Relaxed surfaces of SiSe2 (Ibam)

Miller indices refer to the conventional cell with roughly a = 6.0 Å, b = 9.7 Å, c = 5.9 Å. A slab's termination, or an adsorbate's site, needn't be the most stable one. Unless it was free, the lattice is the bulk crystal's, which may come from another functional.

A (100) slab (20 Se and 10 Si atoms), relaxed in r2SCAN+rVV10:
30
Lattice="5.8489 0 0 0 9.5697 0 0 0 28.4725" pbc="T T F"
Se 2.924 1.204 6.887
Se 0 8.366 6.887
Si 1.462 0 8.151
Si 4.387 0 8.151
Se 0 1.222 9.41
Se 2.924 8.348 9.41
Se 2.924 3.6 9.953
Se 0 5.97 9.953
Si 1.462 4.785 11.243
Si 4.387 4.785 11.243
Se 0 3.587 12.523
Se 2.924 5.983 12.523
Se 2.924 1.184 12.944
Se 0 8.385 12.944
Si 1.462 0 14.236
Si 4.387 0 14.236
Se 0 1.184 15.529
Se 2.924 8.385 15.529
Se 2.924 3.587 15.949
Se 0 5.983 15.949
Si 1.462 4.785 17.229
Si 4.387 4.785 17.229
Se 0 3.6 18.519
Se 2.924 5.97 18.519
Se 2.924 1.222 19.063
Se 0 8.348 19.063
Si 1.462 0 20.322
Si 4.387 0 20.322
Se 0 1.204 21.586
Se 2.924 8.366 21.586

A (120) slab (24 Se and 12 Si atoms), relaxed in r2SCAN+rVV10:
36
Lattice="5.8489 0 0 0 15.3472 0 0 0 26.719" pbc="T T F"
Se 2.924 9.355 7.059
Se 0 11.244 8.624
Se 0 3.831 8.828
Si 1.463 9.506 8.797
Si 4.385 9.506 8.797
Se 0 7.757 8.91
Se 2.924 5.809 10.415
Se 2.924 9.676 10.543
Se 2.924 13.719 10.525
Si 1.46 4.063 10.559
Si 4.389 4.063 10.559
Se 2.924 2.315 10.67
Se 0 0.411 11.995
Si 1.464 14.026 12.247
Si 4.385 14.026 12.247
Se 0 4.306 12.297
Se 0 12.292 12.495
Se 0 8.445 12.751
Se 2.924 14.366 13.968
Se 2.924 10.52 14.224
Se 2.924 3.158 14.422
Si 1.46 8.785 14.472
Si 4.389 8.785 14.472
Se 2.924 7.054 14.724
Se 0 5.149 16.049
Si 1.464 3.401 16.16
Si 4.384 3.401 16.16
Se 0 9.093 16.194
Se 0 13.136 16.176
Se 0 1.655 16.304
Se 2.924 15.054 17.809
Se 2.924 3.634 17.891
Si 1.461 13.305 17.922
Si 4.388 13.305 17.922
Se 2.924 11.567 18.095
Se 0 13.456 19.66

A (010) slab (12 Se and 6 Si atoms), relaxed in r2SCAN+rVV10:
18
Lattice="5.8489 0 0 0 5.9991 0 0 0 25.8514" pbc="T T F"
Se 0 1.243 6.88
Se 2.924 4.756 6.88
Si 1.462 0 8.106
Si 4.387 0 8.106
Se 2.924 1.276 9.309
Se 0 4.723 9.309
Se 0 1.715 11.733
Se 2.924 4.284 11.733
Si 1.462 3 12.926
Si 4.387 3 12.926
Se 2.924 1.715 14.119
Se 0 4.284 14.119
Se 0 1.276 16.542
Se 2.924 4.723 16.542
Si 1.462 0 17.746
Si 4.387 0 17.746
Se 2.924 1.243 18.971
Se 0 4.756 18.971

A (130) slab (20 Se and 10 Si atoms), relaxed in r2SCAN+rVV10:
30
Lattice="5.8489 0 0 2.9244 10.1917 0 0 0 28.4775" pbc="T T F"
Se 5.849 5.464 6.96
Se 2.924 7.562 8.267
Si 4.386 5.86 8.659
Si 7.311 5.86 8.659
Se 2.924 4.137 8.995
Se 2.924 0.14 9.704
Se 5.849 6.289 10.359
Se 5.849 2.423 10.718
Si 1.464 0.783 11.332
Si 4.385 0.783 11.332
Se 2.924 9.332 11.937
Se 2.924 5.572 12.57
Se 2.924 1.443 12.957
Se 5.849 7.818 13.873
Si 4.388 6.101 14.239
Si 7.31 6.101 14.239
Se 5.849 4.384 14.605
Se 5.849 0.567 15.52
Se 2.924 6.63 15.908
Se 2.924 2.87 16.541
Si 1.46 1.227 17.146
Si 4.389 1.227 17.146
Se 5.849 9.779 17.759
Se 5.849 5.912 18.119
Se 5.849 1.87 18.773
Se 2.924 8.064 19.482
Si 4.386 6.342 19.819
Si 7.311 6.342 19.819
Se 2.924 4.64 20.21
Se 5.849 6.738 21.517
